Relaxed crystal structures

Rb2LuIO6 (Fm-3m), relaxed in r2SCAN:
{"group": "Fm-3m", "cell": {"a": 8.248}, "sites": [["Rb", "8c", 0.25, 0.25, 0.25], ["Lu", "4a", 0, 0, 0], ["I", "4b", 0.5, 0.5, 0.5], ["O", "24e", 0.2705, 0, 0]]}

Rb2HfTeO6 (Fm-3m), relaxed in r2SCAN:
{"group": "Fm-3m", "cell": {"a": 8.106}, "sites": [["Rb", "8c", 0.25, 0.25, 0.25], ["Hf", "4a", 0, 0, 0], ["Te", "4b", 0.5, 0.5, 0.5], ["O", "24e", 0.2598, 0, 0]]}

Rb2AgIrF6 (Fm-3m), relaxed in r2SCAN:
{"group": "Fm-3m", "cell": {"a": 8.746}, "sites": [["Rb", "8c", 0.25, 0.25, 0.25], ["Ag", "4a", 0, 0, 0], ["Ir", "4b", 0.5, 0.5, 0.5], ["F", "24e", 0.2692, 0, 0]]}

Rb2LiIrF6 (Fm-3m), relaxed in r2SCAN:
{"group": "Fm-3m", "cell": {"a": 8.245}, "sites": [["Rb", "8c", 0.25, 0.25, 0.25], ["Li", "4a", 0, 0, 0], ["Ir", "4b", 0.5, 0.5, 0.5], ["F", "24e", 0.2544, 0, 0]]}
